Relaxed crystal structures

NaC2N3 (P21/c), relaxed in r2SCAN:
{"group": "P2_1/c", "cell": {"a": 3.534, "b": 23.232, "c": 11.026, "beta": 98.67}, "sites": [["Na", "4e", 0.1201, 0.0105, 0.3536], ["Na", "4e", 0.2442, 0.6128, 0.5727], ["Na", "4e", 0.3339, 0.244, 0.5091], ["C", "4e", 0.071, 0.2077, 0.7679], ["C", "4e", 0.2137, 0.7054, 0.2732], ["C", "4e", 0.2952, 0.029, 0.1209], ["C", "4e", 0.3804, 0.6474, 0.1235], ["C", "4e", 0.4384, 0.0945, 0.5307], ["C", "4e", 0.4751, 0.6176, 0.3227], ["N", "4e", 0.0633, 0.7454, 0.8136], ["N", "4e", 0.1982, 0.5172, 0.6457], ["N", "4e", 0.2082, 0.1726, 0.8375], ["N", "4e", 0.2327, 0.6983, 0.1529], ["N", "4e", 0.3215, 0.0519, 0.5691], ["N", "4e", 0.3436, 0.6677, 0.362], ["N", "4e", 0.3966, 0.0795, 0.0876], ["N", "4e", 0.4295, 0.6422, 0.0045], ["N", "4e", 0.4854, 0.6044, 0.2038]]}
